Relaxed structures: I4/mmm Ca4P2O(001) on Fm-3m CaO(100)

5 cells of Ca4P2O(001) on 9 of CaO(100), with [120] along [011]; the film is strained by +1.4% and +1.4% in the plane and −0.5% along its normal. The learned potential PET-MAD placed the film on the substrate, for up to three pairs of terminations. DFT then relaxed up to 6 Å on each side of the interface, with the rest of the substrate held and the rest of the film rigid, and the same atoms of each slab alone.

The interface (132 Ca, 87 O and 30 P atoms), relaxed in r2SCAN+rVV10:
249
Lattice="10.1675 0 0 0 10.1675 0 0 0 53.76" pbc="T T F"
Ca 1.696 1.692 7.268
Ca 5.085 1.692 7.268
Ca 8.474 1.692 7.268
O -0.001 3.386 7.299
O 3.389 3.386 7.299
O 6.778 3.386 7.299
Ca 1.696 5.081 7.268
Ca 5.085 5.081 7.268
Ca 8.474 5.081 7.268
O -0.001 6.775 7.299
O 3.389 6.775 7.299
O 6.778 6.775 7.299
Ca 1.696 8.47 7.268
Ca 5.085 8.47 7.268
Ca 8.474 8.47 7.268
O -0.001 10.165 7.299
O 3.389 10.165 7.299
O 6.778 10.165 7.299
O 1.694 1.694 9.644
O 5.083 1.694 9.644
O 8.472 1.694 9.644
Ca 0.001 3.388 9.634
Ca 3.39 3.388 9.634
Ca 6.779 3.388 9.634
O 1.694 5.084 9.644
O 5.083 5.084 9.644
O 8.472 5.084 9.644
Ca 0.001 6.777 9.634
Ca 3.39 6.777 9.634
Ca 6.779 6.777 9.634
O 1.694 8.473 9.644
O 5.083 8.473 9.644
O 8.472 8.473 9.644
Ca 0.001 10.166 9.634
Ca 3.39 10.166 9.634
Ca 6.779 10.166 9.634
O 0 0 12.026
O 3.389 0 12.026
O 6.778 0 12.026
Ca 1.695 1.695 12.026
Ca 5.084 1.695 12.026
Ca 8.473 1.695 12.026
O 0 3.389 12.026
O 3.389 3.389 12.026
O 6.778 3.389 12.026
Ca 1.695 5.084 12.026
Ca 5.084 5.084 12.026
Ca 8.473 5.084 12.026
O 0 6.778 12.026
O 3.389 6.778 12.026
O 6.778 6.778 12.026
Ca 1.695 8.473 12.026
Ca 5.084 8.473 12.026
Ca 8.473 8.473 12.026
Ca 0 0 14.422
Ca 3.389 0 14.422
Ca 6.778 0 14.422
O 1.695 1.695 14.422
O 5.084 1.695 14.422
O 8.473 1.695 14.422
Ca 0 3.389 14.422
Ca 3.389 3.389 14.422
Ca 6.778 3.389 14.422
O 1.695 5.084 14.422
O 5.084 5.084 14.422
O 8.473 5.084 14.422
Ca 0 6.778 14.422
Ca 3.389 6.778 14.422
Ca 6.778 6.778 14.422
O 1.695 8.473 14.422
O 5.084 8.473 14.422
O 8.473 8.473 14.422
O 0 0 16.819
O 3.389 0 16.819
O 6.778 0 16.819
Ca 1.695 1.695 16.819
Ca 5.084 1.695 16.819
Ca 8.473 1.695 16.819
O 0 3.389 16.819
O 3.389 3.389 16.819
O 6.778 3.389 16.819
Ca 1.695 5.084 16.819
Ca 5.084 5.084 16.819
Ca 8.473 5.084 16.819
O 0 6.778 16.819
O 3.389 6.778 16.819
O 6.778 6.778 16.819
Ca 1.695 8.473 16.819
Ca 5.084 8.473 16.819
Ca 8.473 8.473 16.819
Ca 0 0 19.215
Ca 3.389 0 19.215
Ca 6.778 0 19.215
O 1.695 1.695 19.215
O 5.084 1.695 19.215
O 8.473 1.695 19.215
Ca 0 3.389 19.215
Ca 3.389 3.389 19.215
Ca 6.778 3.389 19.215
O 1.695 5.084 19.215
O 5.084 5.084 19.215
O 8.473 5.084 19.215
Ca 0 6.778 19.215
Ca 3.389 6.778 19.215
Ca 6.778 6.778 19.215
O 1.695 8.473 19.215
O 5.084 8.473 19.215
O 8.473 8.473 19.215
O 0.048 0.04 21.603
O 6.76 0.007 21.616
Ca 1.718 1.727 21.639
Ca 5.066 1.672 21.559
Ca 8.506 1.673 21.639
O 6.818 3.342 21.603
O 3.351 3.437 21.602
Ca 1.663 5.107 21.638
Ca 5.103 5.107 21.559
Ca 8.45 5.052 21.638
O 10.12 6.74 21.603
O 3.409 6.773 21.616
O 6.785 6.798 21.615
Ca 1.718 8.455 21.559
Ca 5.084 8.474 21.618
Ca 8.45 8.492 21.558
O 3.383 10.149 21.616
O 0 3.39 21.69
O 4.99 1.71 23.782
O 5.179 5.07 23.782
O 1.68 8.379 23.783
O 8.488 8.568 23.781
Ca 6.671 3.266 23.918
Ca 3.498 3.515 23.914
Ca 10.043 6.886 23.915
Ca 0.124 10.059 23.917
Ca 6.764 0.021 24.032
Ca 3.406 6.759 24.032
Ca 6.799 6.796 24.032
Ca 3.369 10.154 24.033
O 8.588 1.548 24.167
O 1.843 1.811 24.166
Ca 0.002 3.392 24.178
O 8.326 4.973 24.166
O 1.582 5.234 24.165
O 5.085 8.475 24.225
Ca 8.847 0.844 26.51
Ca 2.557 2.073 26.51
Ca 7.613 4.718 26.512
Ca 1.325 5.955 26.512
Ca 5.085 8.477 26.584
P 6.129 1.303 27.011
P 4.044 5.495 27.012
P 8.074 7.437 27.011
P 2.1 9.523 27.012
P 0.003 3.397 27.165
Ca 5.086 3.398 28.812
Ca 0.003 8.482 28.812
Ca 4.1 0.369 29.081
O 9.141 0.367 29.068
O 3.034 2.368 29.067
O 7.14 4.427 29.066
O 1.033 6.428 29.065
Ca 6.075 6.426 29.082
Ca 3.031 7.494 29.083
O 5.087 8.481 29.09
Ca 7.142 9.469 29.081
Ca 1.007 1.318 29.189
Ca 8.091 2.394 29.189
Ca 2.083 4.401 29.188
Ca 9.167 5.477 29.188
P 6.104 1.365 31.102
P 0.003 3.398 31.102
P 4.07 5.431 31.102
P 8.137 7.465 31.102
P 2.037 9.498 31.102
Ca 9.153 0.347 31.664
Ca 3.052 2.38 31.664
Ca 7.119 4.414 31.664
Ca 1.019 6.447 31.664
Ca 5.086 8.481 31.664
Ca 6.102 1.364 33.96
Ca 0.002 3.398 33.96
Ca 4.069 5.431 33.96
Ca 8.136 7.465 33.96
Ca 2.035 9.498 33.96
P 9.153 0.348 34.523
P 3.052 2.381 34.523
P 7.119 4.415 34.523
P 1.019 6.448 34.523
P 5.086 8.482 34.523
Ca 4.07 0.348 36.545
Ca 1.019 1.364 36.545
O 6.103 1.365 36.544
Ca 8.137 2.381 36.545
O 0.003 3.398 36.544
Ca 5.086 3.398 36.545
Ca 2.036 4.415 36.545
O 4.07 5.432 36.544
Ca 9.153 5.431 36.545
Ca 6.103 6.448 36.545
Ca 3.053 7.465 36.545
O 8.137 7.465 36.544
Ca 0.003 8.482 36.545
O 2.036 9.499 36.544
Ca 7.12 9.498 36.545
P 9.154 0.348 38.568
P 3.054 2.381 38.568
P 7.121 4.415 38.568
P 1.02 6.448 38.568
P 5.087 8.482 38.568
Ca 6.103 1.363 39.13
Ca 0.002 3.397 39.13
Ca 4.069 5.43 39.13
Ca 8.136 7.464 39.13
Ca 2.036 9.498 39.13
Ca 9.153 0.347 41.426
Ca 3.052 2.381 41.426
Ca 7.119 4.414 41.426
Ca 1.019 6.448 41.426
Ca 5.086 8.481 41.426
P 6.103 1.365 41.989
P 0.002 3.398 41.989
P 4.069 5.432 41.989
P 8.136 7.465 41.989
P 2.036 9.499 41.989
Ca 4.066 0.345 44.025
Ca 1.017 1.361 44.027
Ca 8.133 2.379 44.025
Ca 5.085 3.394 44.027
Ca 2.033 4.412 44.025
Ca 9.152 5.428 44.027
Ca 6.1 6.446 44.025
Ca 3.051 7.461 44.027
Ca -0.001 8.479 44.025
Ca 7.118 9.495 44.027
O 9.153 0.345 44.066
O 3.052 2.379 44.066
O 7.119 4.412 44.066
O 1.019 6.446 44.066
O 5.086 8.479 44.066
P 6.101 1.359 46.068
P 0 3.393 46.068
P 4.067 5.426 46.068
P 8.134 7.46 46.068
P 2.034 9.493 46.068
Ca 9.152 0.351 46.51
Ca 3.051 2.385 46.51
Ca 7.119 4.418 46.51
Ca 1.018 6.452 46.51
Ca 5.085 8.485 46.51

The strained slab of I4/mmm Ca4P2O(001) alone (60 Ca, 15 O and 30 P atoms), relaxed in r2SCAN+rVV10:
105
Lattice="10.1675 0 0 0 10.1675 0 0 0 33.6" pbc="T T F"
Ca 9.154 0.355 6.836
Ca 3.053 2.389 6.836
Ca 7.12 4.422 6.836
Ca 1.02 6.456 6.836
Ca 5.087 8.489 6.836
P 6.105 1.364 7.278
P 0.005 3.398 7.278
P 4.072 5.431 7.278
P 8.139 7.465 7.278
P 2.038 9.498 7.278
Ca 4.072 0.351 9.32
O 9.156 0.35 9.279
Ca 1.023 1.366 9.319
O 3.056 2.384 9.279
Ca 8.139 2.384 9.32
Ca 5.09 3.4 9.319
Ca 2.038 4.418 9.32
O 7.123 4.417 9.279
Ca 9.157 5.433 9.319
O 1.022 6.451 9.279
Ca 6.105 6.451 9.32
Ca 3.056 7.467 9.319
Ca 0.005 8.485 9.32
O 5.089 8.484 9.279
Ca 7.123 9.5 9.319
P 6.107 1.37 11.356
P 0.006 3.403 11.356
P 4.073 5.437 11.356
P 8.14 7.47 11.356
P 2.04 9.504 11.356
Ca 9.156 0.352 11.918
Ca 3.055 2.385 11.918
Ca 7.122 4.419 11.918
Ca 1.022 6.452 11.918
Ca 5.089 8.486 11.918
Ca 6.105 1.369 14.214
Ca 0.005 3.403 14.214
Ca 4.072 5.436 14.214
Ca 8.139 7.47 14.214
Ca 2.038 9.503 14.214
P 9.156 0.353 14.777
P 3.055 2.386 14.777
P 7.122 4.42 14.777
P 1.022 6.454 14.777
P 5.089 8.487 14.777
Ca 4.073 0.353 16.799
Ca 1.022 1.369 16.799
O 6.106 1.37 16.798
Ca 8.14 2.386 16.799
O 0.006 3.403 16.798
Ca 5.089 3.403 16.799
Ca 2.039 4.42 16.799
O 4.073 5.437 16.798
Ca 9.156 5.437 16.799
Ca 6.106 6.453 16.799
Ca 3.056 7.47 16.799
O 8.14 7.47 16.798
Ca 0.006 8.487 16.799
O 2.039 9.504 16.798
Ca 7.123 9.504 16.799
P 9.157 0.353 18.822
P 3.057 2.386 18.822
P 7.124 4.42 18.822
P 1.023 6.453 18.822
P 5.09 8.487 18.822
Ca 6.106 1.369 19.384
Ca 0.005 3.402 19.384
Ca 4.072 5.436 19.384
Ca 8.139 7.469 19.384
Ca 2.039 9.503 19.384
Ca 9.156 0.352 21.68
Ca 3.055 2.386 21.68
Ca 7.122 4.419 21.68
Ca 1.022 6.453 21.68
Ca 5.089 8.486 21.68
P 6.106 1.37 22.242
P 0.005 3.403 22.242
P 4.072 5.437 22.242
P 8.139 7.47 22.242
P 2.039 9.504 22.242
Ca 4.069 0.35 24.278
O 9.156 0.351 24.32
Ca 1.02 1.366 24.281
O 3.055 2.384 24.32
Ca 8.136 2.384 24.278
Ca 5.088 3.399 24.281
Ca 2.036 4.417 24.278
O 7.122 4.418 24.32
Ca 9.155 5.433 24.281
O 1.022 6.451 24.32
Ca 6.103 6.451 24.278
Ca 3.054 7.466 24.281
Ca 0.002 8.484 24.278
O 5.089 8.485 24.32
Ca 7.121 9.5 24.281
P 6.104 1.364 26.321
P 0.003 3.398 26.321
P 4.07 5.431 26.321
P 8.137 7.465 26.321
P 2.037 9.498 26.321
Ca 9.155 0.356 26.764
Ca 3.055 2.39 26.764
Ca 7.122 4.423 26.764
Ca 1.021 6.457 26.764
Ca 5.088 8.49 26.764
